Relaxed structures: Li2Se2AsPS2

In Li2Se2AsPS2, every As atom was replaced by Sb or Bi. Each began in the structure of Li2Se2AsPS2, and the atoms and the lattice relaxed within its symmetry.

Li2Se2AsPS2 (Pm), relaxed in PBEsol (GPAW):
{"group": "Pm", "cell": {"a": 3.784, "b": 3.663, "c": 33.21, "beta": 93.07}, "sites": [["As", "1b", 0.6279, 0.5, 0.0939], ["As", "1b", 0.7827, 0.5, 0.2626], ["As", "1b", 0.9354, 0.5, 0.4315], ["Li", "1a", 0.1508, 0, 0.1656], ["Li", "1a", 0.3055, 0, 0.3343], ["Li", "1a", 0.4581, 0, 0.5029], ["Li", "1a", 0.6415, 0, 0.6674], ["Li", "1a", 0.8195, 0, 0.8319], ["Li", "1a", 0.9997, 0, 0.9968], ["P", "1b", 0.1231, 0.5, 0.5995], ["P", "1b", 0.301, 0.5, 0.764], ["P", "1b", 0.4812, 0.5, 0.9285], ["S", "1b", 0.1272, 0.5, 0.6618], ["S", "1b", 0.3053, 0.5, 0.8264], ["S", "1b", 0.485, 0.5, 0.9909], ["S", "1b", 0.6428, 0.5, 0.1602], ["S", "1b", 0.7973, 0.5, 0.3289], ["S", "1b", 0.9503, 0.5, 0.4978], ["Se", "1a", 0.0649, 0, 0.0781], ["Se", "1a", 0.2189, 0, 0.2468], ["Se", "1a", 0.372, 0, 0.4156], ["Se", "1a", 0.5201, 0, 0.5844], ["Se", "1a", 0.6982, 0, 0.749], ["Se", "1a", 0.8783, 0, 0.9135]]}

Li2Se2SbPS2 (Pm), held on the lattice of Li2Se2AsPS2, relaxed in PBEsol (GPAW):
{"group": "Pm", "cell": {"a": 3.785, "b": 3.665, "c": 33.201, "beta": 93.11}, "sites": [["Li", "1a", 0.0399, 0, 0.9903], ["Li", "1a", 0.1706, 0, 0.1636], ["Li", "1a", 0.2923, 0, 0.336], ["Li", "1a", 0.4087, 0, 0.51], ["Li", "1a", 0.6247, 0, 0.6702], ["Li", "1a", 0.8316, 0, 0.8307], ["P", "1b", 0.1036, 0.5, 0.6037], ["P", "1b", 0.3101, 0.5, 0.7644], ["P", "1b", 0.5166, 0.5, 0.9246], ["S", "1b", 0.1076, 0.5, 0.6661], ["S", "1b", 0.3144, 0.5, 0.8268], ["S", "1b", 0.5229, 0.5, 0.9872], ["S", "1b", 0.6679, 0.5, 0.1605], ["S", "1b", 0.789, 0.5, 0.3323], ["S", "1b", 0.9037, 0.5, 0.5049], ["Sb", "1b", 0.6282, 0.5, 0.0884], ["Sb", "1b", 0.7512, 0.5, 0.2604], ["Sb", "1b", 0.8709, 0.5, 0.4334], ["Se", "1a", 0.1123, 0, 0.0706], ["Se", "1a", 0.2388, 0, 0.2435], ["Se", "1a", 0.3594, 0, 0.4158], ["Se", "1a", 0.5005, 0, 0.589], ["Se", "1a", 0.7069, 0, 0.7496], ["Se", "1a", 0.915, 0, 0.9102]]}
